Relaxed surfaces of PbSi2O6 (P-31m)

Miller indices refer to the conventional cell with roughly a = 4.7 Å, c = 4.5 Å. A slab's termination, or an adsorbate's site, needn't be the most stable one. Unless it was free, the lattice is the bulk crystal's, which may come from another functional.

A (11-22) slab (84 O, 14 Pb and 28 Si atoms), relaxed in r2SCAN+rVV10:
126
Lattice="8.1503 0 0 0 13.0557 0 0 0 24.7709" pbc="T T F"
O 1.784 0.903 6.553
O 8.142 7.197 6.983
O 2.795 1.605 7.19
Pb 8.084 9.493 7.241
O 7.984 12.412 7.167
Pb 8.056 3.05 7.316
O 5.831 1.176 7.364
O 2.405 7.601 7.395
O 5.734 7.625 7.398
O 2.474 5.124 7.455
O 5.683 5.103 7.458
O 2.402 11.499 7.505
O 5.538 11.524 7.537
Si 1.371 12.69 7.611
Si 1.33 6.308 7.695
Si 6.795 6.318 7.694
Si 6.486 12.791 7.727
O 8.142 5.181 7.847
O 4.048 9.181 8.709
O 4.11 2.727 8.766
Pb 4.083 4.884 8.944
O 1.531 2.904 8.973
O 6.647 2.868 9.031
Si 2.685 8.111 9.044
Si 5.428 8.119 9.039
O 1.472 9.361 8.979
O 6.618 9.384 8.996
Pb 4.014 11.31 9.01
O 1.47 0.387 9.053
Si 5.449 1.629 9.056
Si 2.741 1.67 9.074
O 4.052 0.508 9.216
O 6.644 0.217 9.312
O 1.462 6.776 9.318
O 6.667 6.784 9.317
O 4.062 7.014 9.331
O 8.129 10.949 10.359
O 8.147 4.364 10.489
O 2.587 4.559 10.619
O 5.566 4.567 10.63
O 2.521 11.139 10.596
O 5.538 11.109 10.628
Si 1.374 3.29 10.687
Si 6.763 3.283 10.709
Si 1.342 9.802 10.658
Si 6.742 9.82 10.674
O 2.563 1.947 10.785
O 5.56 1.955 10.804
Pb 8.141 6.548 10.841
O 2.567 8.522 10.787
O 5.548 8.508 10.791
Pb 8.12 0.027 10.878
O 0.004 2.162 11.003
O 8.124 8.745 11.017
O 4.073 6.055 12.066
O 4.037 12.591 12.069
O 1.543 6.251 12.285
O 6.607 6.253 12.291
Pb 4.073 8.213 12.333
O 1.514 12.79 12.312
O 6.578 12.788 12.329
Pb 4.063 1.694 12.391
O 1.547 3.639 12.42
O 6.598 3.64 12.43
Si 2.74 4.942 12.352
Si 5.405 4.948 12.362
O 1.51 10.205 12.387
O 6.594 10.204 12.405
Si 2.709 11.488 12.357
Si 5.384 11.493 12.385
O 4.04 10.382 12.64
O 4.073 3.846 12.651
O 8.119 1.19 13.712
O 0.009 7.726 13.71
O 2.549 1.415 13.946
Pb 8.142 3.358 13.883
O 5.579 7.943 13.918
O 2.579 7.95 13.905
Pb 8.139 9.904 13.854
O 5.547 1.429 13.955
Si 1.39 6.618 13.985
Si 6.772 6.624 13.986
Si 1.331 0.119 14.058
Si 6.726 0.101 14.069
O 2.586 5.339 14.084
O 5.57 5.346 14.095
O 2.512 11.849 14.106
O 5.508 11.884 14.115
O 0.006 5.541 14.287
O 8.115 12.05 14.333
O 4.053 2.907 15.414
O 4.061 9.44 15.397
O 6.62 9.7 15.377
O 1.438 3.164 15.456
O 6.675 3.172 15.452
O 1.364 9.521 15.498
Si 2.757 8.307 15.622
O 1.488 0.527 15.743
O 6.63 0.549 15.745
Si 2.682 1.805 15.7
Si 5.423 1.797 15.706
O 1.6 6.991 15.703
O 6.639 7.047 15.694
Si 5.443 8.33 15.657
Pb 4.064 5.054 15.788
Pb 3.914 11.65 15.787
O 4.038 0.729 16.019
O 4.112 7.229 15.962
Si 6.505 10.224 16.963
Si 1.383 3.578 17.096
Si 6.723 3.584 17.088
Pb 0.035 6.852 17.106
Si 1.338 9.926 17.139
O 8.124 4.813 17.175
O 2.298 11.278 17.243
O 5.503 11.455 17.174
O 2.457 4.823 17.281
O 5.648 4.828 17.28
O 2.619 8.806 17.307
O 5.83 8.777 17.329
O 2.399 2.266 17.357
O 5.696 2.278 17.355
O 8.004 10.755 17.378
Pb 8.147 0.321 17.472
O 8.125 2.765 17.718
O 0.465 8.608 18.039

A (10-12) slab (36 O, 6 Pb and 12 Si atoms), relaxed in r2SCAN+rVV10:
54
Lattice="4.7056 0 0 0 9.3219 0 0 0 25.9995" pbc="T T F"
O 1.912 8.072 7.094
O 2.774 1.634 7.194
Si 2.084 0.222 7.777
O 3.774 6.367 7.84
Pb 2.305 3.467 8.194
O 1.425 5.431 8.192
O 0.688 0.81 8.337
Si 2.397 7.077 8.466
O 2.944 8.779 9.014
O 4.144 4.076 9.078
Si 4.649 5.828 9.188
O 0.901 7.285 9.421
O 1.448 2.823 10.001
O 3.197 6.409 10.034
Pb 0.018 9.273 10.091
O 3.791 1.954 10.462
Si 4.679 3.454 10.72
O 0.577 5.106 10.738
O 1.741 0.648 11.234
Si 2.35 2.292 11.428
O 3.213 3.825 11.605
Pb 2.328 5.793 11.904
O 3.826 8.626 11.916
O 0.858 2.91 12.17
O 1.463 7.741 12.356
Si 2.348 9.251 12.689
O 2.951 1.579 12.914
O 4.108 6.376 13.085
Si 0.005 8.025 13.311
O 0.89 0.214 13.644
O 1.495 5.045 13.83
Pb 0.025 2.162 14.096
O 3.232 8.65 14.083
O 3.845 4.129 14.395
Si 0.003 5.663 14.572
O 0.612 7.307 14.765
O 1.776 2.849 15.261
Si 2.379 4.501 15.28
O 3.267 6 15.537
Pb 2.335 8.003 15.909
O 3.862 1.546 15.965
O 0.904 5.132 15.999
O 1.451 0.67 16.578
Si 2.409 2.127 16.811
O 2.915 3.878 16.921
O 4.115 8.498 16.985
Si 4.661 0.878 17.534
O 1.665 7.145 17.662
O 0.928 2.523 17.808
Pb 0.048 4.487 17.806
O 3.284 1.588 18.159
Si 0.269 7.732 18.222
O 4.284 6.321 18.806
O 0.441 9.204 18.906

A (11-21) slab (60 O, 10 Pb and 20 Si atoms), relaxed in r2SCAN+rVV10:
90
Lattice="6.5278 0 0 -2.8798 12.7341 0 0 0 24.857" pbc="T T F"
Pb 6.454 0.064 7.119
O 3.058 0.719 7.783
O 5.024 3.164 7.827
O 1.648 7.116 7.886
O 3.591 9.626 7.852
O 0.129 5.094 8.006
O -1.346 11.507 8.066
O 1.844 3.706 8.222
O 0.393 10.156 8.174
Si 0.029 3.469 8.417
Si 1.694 5.518 8.428
Si -1.374 9.806 8.435
Si 0.307 11.926 8.423
O 3.405 5.645 8.525
O 0.37 1.728 8.567
O -1.053 8.142 8.553
O 2.058 11.978 8.578
Pb 3.416 2.452 9.115
Pb 2.005 8.864 9.144
O -0.115 3.386 10.094
O 1.722 5.706 10.109
O -1.533 9.795 10.111
O 0.313 12.087 10.093
O 4.943 1.259 10.238
O 3.519 7.628 10.2
Si 0.158 1.625 10.333
Si 3.544 5.849 10.277
Si -1.258 7.971 10.274
Si 2.103 12.221 10.337
O -1.252 6.209 10.364
O -2.692 12.586 10.39
O 3.743 4.14 10.627
O 0.455 8.171 10.633
O 1.872 1.788 10.662
O 2.311 10.507 10.662
Pb 0.23 5.025 11.468
Pb -1.209 11.398 11.5
O -1.32 8.221 12.047
O 0.11 1.863 12.088
O 3.297 5.852 12.055
O 1.853 12.213 12.084
Si 1.84 2.029 12.443
O 1.782 3.786 12.357
Si 3.504 4.133 12.414
Si 0.394 8.401 12.415
O 0.345 10.158 12.361
Si 2.07 10.495 12.442
O 3.562 2.376 12.5
O 2.119 8.739 12.497
O 2.047 0.31 12.802
O 5.234 4.299 12.769
O 0.611 6.684 12.773
O 3.784 10.675 12.81
Pb 5.115 1.138 13.39
Pb 3.673 7.499 13.357
O 1.601 2.022 14.23
O 3.472 4.375 14.195
O 0.153 8.39 14.195
O 2.01 10.726 14.224
Si 5.186 4.537 14.524
O -1.371 6.31 14.468
Si 0.362 6.676 14.52
O -2.812 12.688 14.493
Si 1.8 0.313 14.58
O 0.401 4.904 14.619
Si 3.722 10.926 14.583
O 3.622 0.456 14.748
O 3.997 9.101 14.746
O -1.055 11.268 14.657
O 5.459 2.776 14.763
O 2.151 6.809 14.764
Pb 1.928 3.71 15.743
Pb 0.459 10.033 15.713
O 1.939 0.517 16.332
O 4.974 4.434 16.29
O 0.407 6.919 16.279
O 3.518 10.754 16.304
Si 3.65 0.644 16.429
Si 5.315 2.693 16.441
Si 2.157 6.97 16.434
Si 3.838 9.09 16.422
O 3.501 2.456 16.635
O 2.072 8.741 16.683
O 3.811 7.39 16.791
O 5.215 1.068 16.851
O 0.32 2.998 17.031
O -1.127 9.271 17.005
O 0.816 11.78 16.972
O 2.286 5.444 17.074
Pb -1.11 6.098 17.738

A (0001) slab (36 O, 6 Pb and 12 Si atoms), relaxed in r2SCAN+rVV10:
54
Lattice="4.7056 0 0 0 8.1503 0 0 0 27.9933" pbc="T T F"
Pb 4.687 0 7.134
O 1.776 0 8.45
O 3.83 1.503 8.514
O 1.437 2.476 8.464
O 4.13 4.075 8.519
O 1.437 5.675 8.464
O 3.83 6.648 8.514
Si 2.349 1.37 9.432
Si 0.017 2.719 9.409
Si 0.017 5.431 9.409
Si 2.349 6.78 9.432
O 2.937 0 10.426
O 0.874 1.513 10.449
O 3.23 2.581 10.406
O 0.652 4.075 10.422
O 3.23 5.569 10.406
O 0.874 6.637 10.449
Pb 0.003 0 11.717
Pb 2.351 4.075 11.726
O 1.758 0 13.04
O 3.825 1.521 13.027
O 1.477 2.554 13.034
O 4.108 4.075 13.021
O 1.477 5.596 13.034
O 3.825 6.629 13.027
Si 2.353 1.358 13.999
Si 0 2.717 13.995
Si 0 5.434 13.995
Si 2.353 6.792 13.999
O 2.95 0 14.972
O 0.876 1.521 14.96
O 3.233 2.554 14.966
O 0.595 4.075 14.954
O 3.233 5.597 14.966
O 0.876 6.629 14.96
Pb 0.002 0 16.267
Pb 2.35 4.075 16.277
O 1.479 2.562 17.544
O 1.479 5.588 17.544
O 1.701 0 17.571
O 3.828 1.494 17.588
O 4.122 4.075 17.567
O 3.828 6.657 17.588
Si 2.335 1.356 18.584
Si 0.004 2.705 18.562
Si 0.004 5.445 18.562
Si 2.335 6.794 18.584
O 2.928 0 19.474
O 0.916 1.599 19.529
O 3.228 2.572 19.479
O 0.577 4.075 19.544
O 3.228 5.578 19.479
O 0.916 6.551 19.529
Pb 2.372 4.075 20.859

A (10-11) slab (36 O, 6 Pb and 12 Si atoms), relaxed in r2SCAN+rVV10 with the first 18 atoms held:
54
Lattice="4.7056 0 0 2.3528 6.0891 0 0 0 31.6211" pbc="T T F"
O 6.18 6.034 13.266
O 2.949 2.399 13.429
Si 2.353 0.772 13.792
O 3.827 5.343 14.034
Pb 4.706 3.362 14.297
O 0.878 1.381 14.56
Si 2.353 5.952 14.801
O 1.756 4.325 15.164
O 3.231 0.69 15.327
O 3.827 3.307 16.294
O 2.949 5.761 16.457
Si 2.353 4.134 16.82
O 1.475 2.615 17.061
Pb 2.353 0.635 17.325
O 5.584 4.743 17.588
Si 4.706 3.225 17.829
O 4.109 1.597 18.192
O 3.231 4.052 18.355
O 3.795 5.407 7.206
O 5.313 1.752 7.323
Si 0.181 0.192 7.862
O 6.225 4.715 7.857
Pb 2.263 2.685 8.249
O 3.302 0.726 8.341
Si 4.731 5.256 8.604
O 4.104 3.643 9.06
O 0.955 0.066 9.36
O 1.469 2.648 10.247
O 5.351 5.081 10.3
Si 4.705 3.49 10.737
O 3.82 1.966 10.992
Pb 7.047 6.071 11.283
O 3.24 4.098 11.511
Si 2.352 2.581 11.771
O 1.759 0.954 12.142
O 5.583 3.426 12.289
O 1.475 0.571 19.332
O 5.299 3.042 19.479
Si 4.706 1.415 19.85
O 6.172 5.987 20.111
Pb 2.364 4.014 20.338
O 3.238 2.03 20.629
Si 2.354 0.507 20.884
O 4.06 5.004 21.321
O 0.884 1.349 21.374
O 6.103 3.931 22.261
O 2.955 0.354 22.561
Si 4.68 4.83 23.017
O 3.756 3.271 23.28
Pb 4.796 1.312 23.372
Si 2.171 3.804 23.759
O 3.186 5.37 23.764
O 1.745 2.244 24.298
O 5.616 4.679 24.415

A (11-22) slab (132 O, 22 Pb and 44 Si atoms), relaxed in r2SCAN+rVV10 with the first 66 atoms held:
198
Lattice="8.1503 0 0 0 13.0557 0 0 0 31.2937" pbc="T T F"
O 1.521 3.657 12.473
O 6.629 3.657 12.473
O 1.521 10.185 12.473
O 6.629 10.185 12.473
O 4.075 3.86 12.669
O 4.075 10.388 12.669
O 0 1.228 13.733
O 0 7.756 13.733
O 2.554 1.431 13.928
O 5.596 1.431 13.928
O 2.554 7.959 13.928
O 5.596 7.959 13.928
Si 1.358 0.128 14.016
Si 6.792 0.128 14.016
Pb 0 3.392 14.016
Si 1.358 6.656 14.016
Si 6.792 6.656 14.016
Pb 0 9.92 14.016
O 2.554 5.353 14.104
O 5.596 5.353 14.104
O 2.554 11.881 14.104
O 5.596 11.881 14.104
O 0 5.556 14.299
O 0 12.084 14.299
O 4.075 2.924 15.364
O 4.075 9.452 15.364
Si 2.717 1.824 15.647
Si 5.434 1.824 15.647
O 1.521 3.127 15.559
O 6.629 3.127 15.559
Pb 4.075 5.088 15.647
Si 2.717 8.352 15.647
Si 5.434 8.352 15.647
O 1.521 9.655 15.559
O 6.629 9.655 15.559
Pb 4.075 11.616 15.647
O 1.521 0.521 15.735
O 6.629 0.521 15.735
O 1.521 7.049 15.735
O 6.629 7.049 15.735
O 4.075 0.724 15.93
O 4.075 7.252 15.93
O 0 4.62 16.994
O 0 11.148 16.994
O 2.554 4.823 17.19
O 5.596 4.823 17.19
O 2.554 11.351 17.19
O 5.596 11.351 17.19
Pb 0 0.256 17.278
Si 1.358 3.52 17.278
Si 6.792 3.52 17.278
Pb 0 6.784 17.278
Si 1.358 10.048 17.278
Si 6.792 10.048 17.278
O 2.554 2.217 17.366
O 5.596 2.217 17.366
O 2.554 8.745 17.366
O 5.596 8.745 17.366
O 0 2.42 17.561
O 0 8.948 17.561
O 4.075 6.316 18.625
O 4.075 12.844 18.625
O 1.521 6.519 18.82
O 6.629 6.519 18.82
O 1.521 13.047 18.82
O 6.629 13.047 18.82
O 1.787 0.914 6.582
O 0 7.209 7.022
O 2.81 1.604 7.223
O 7.992 12.418 7.191
Pb 8.114 9.5 7.298
O 5.835 1.176 7.389
Pb 8.075 3.052 7.351
O 2.413 7.613 7.432
O 5.739 7.626 7.435
O 2.485 5.13 7.483
O 5.691 5.107 7.487
O 2.411 11.499 7.535
O 5.545 11.521 7.568
Si 1.383 12.693 7.626
Si 1.342 6.316 7.726
Si 6.803 6.321 7.725
Si 6.491 12.791 7.748
O 0.002 5.187 7.866
O 4.122 2.731 8.799
O 4.062 9.183 8.754
O 1.54 2.905 9.007
Pb 4.089 4.889 8.97
O 1.49 9.362 9.035
O 6.64 9.374 9.041
Pb 4.023 11.307 9.043
O 1.484 0.382 9.077
Si 5.463 1.632 9.079
Si 2.752 1.677 9.097
O 6.66 2.867 9.061
Si 2.696 8.112 9.086
Si 5.444 8.119 9.083
O 6.652 0.214 9.334
O 4.063 0.511 9.253
O 6.674 6.777 9.349
O 1.473 6.774 9.351
O 4.072 7.014 9.368
O 0.002 10.935 10.413
O 0.003 4.362 10.508
O 2.539 11.12 10.646
Si 1.371 3.289 10.731
Si 6.783 3.282 10.749
O 2.582 4.559 10.655
O 5.579 4.565 10.658
Si 1.355 9.787 10.731
Si 6.77 9.795 10.731
O 5.573 11.092 10.659
O 2.568 1.951 10.814
O 5.578 1.957 10.831
O 2.581 8.513 10.834
O 5.561 8.501 10.834
Pb 0.007 0.018 10.86
Pb 8.147 6.539 10.869
O 0.015 2.155 11.027
O 8.142 8.727 11.055
O 4.074 6.059 12.101
O 4.072 12.59 12.091
O 1.539 6.27 12.311
O 6.611 6.269 12.313
O 1.542 12.798 12.301
O 6.615 12.794 12.311
Pb 4.081 1.7 12.382
Si 2.726 4.953 12.373
Si 5.422 4.955 12.373
Pb 4.075 8.217 12.379
Si 2.73 11.474 12.386
Si 5.426 11.48 12.377
Pb 4.087 1.952 18.907
Si 2.728 5.227 18.909
Si 5.426 5.229 18.933
Pb 4.074 8.479 18.929
Si 2.731 11.741 18.92
Si 5.42 11.744 18.925
O 1.541 3.906 18.985
O 6.611 3.906 18.986
O 1.532 10.439 18.985
O 6.617 10.441 18.984
O 4.072 4.112 19.198
O 4.077 10.641 19.191
O 8.139 7.994 20.248
O 0.015 1.474 20.274
Pb 0.005 3.653 20.434
Pb 8.144 10.154 20.447
Si 1.384 0.363 20.525
Si 6.789 0.366 20.522
O 2.586 1.682 20.459
O 5.588 1.676 20.47
O 2.565 8.213 20.475
O 5.569 8.227 20.479
O 2.535 5.593 20.644
O 5.552 5.629 20.644
Si 1.348 6.917 20.563
Si 6.759 6.905 20.577
O 2.583 12.137 20.632
O 5.583 12.143 20.64
O 0.01 12.336 20.84
O 8.139 5.795 20.864
O 4.071 3.169 21.949
O 6.626 3.435 21.935
O 4.066 9.696 21.952
O 1.453 9.956 22.001
O 6.679 9.969 22.001
O 1.38 3.256 22.06
O 6.644 0.78 22.243
Si 2.764 2.037 22.179
Si 5.453 2.061 22.214
Si 2.695 8.591 22.234
Si 5.44 8.583 22.239
O 1.607 0.726 22.254
Pb 3.927 5.383 22.326
O 1.506 7.317 22.265
O 6.651 7.346 22.268
Pb 4.072 11.841 22.342
O 4.12 0.959 22.515
O 4.055 7.516 22.545
Si 6.514 3.958 23.52
Si 1.396 10.359 23.643
Si 6.732 10.368 23.64
Pb 0.041 0.582 23.653
Si 1.352 3.658 23.7
O 5.514 5.194 23.716
O 8.133 11.597 23.73
O 2.312 5.011 23.793
O 2.469 11.605 23.832
O 5.655 11.61 23.835
O 2.632 2.537 23.865
O 5.838 2.511 23.885
O 8.015 4.484 23.933
O 2.412 9.045 23.895
O 5.708 9.057 23.894
Pb 0.019 7.107 23.992
O 8.137 9.547 24.261
O 0.478 2.337 24.592
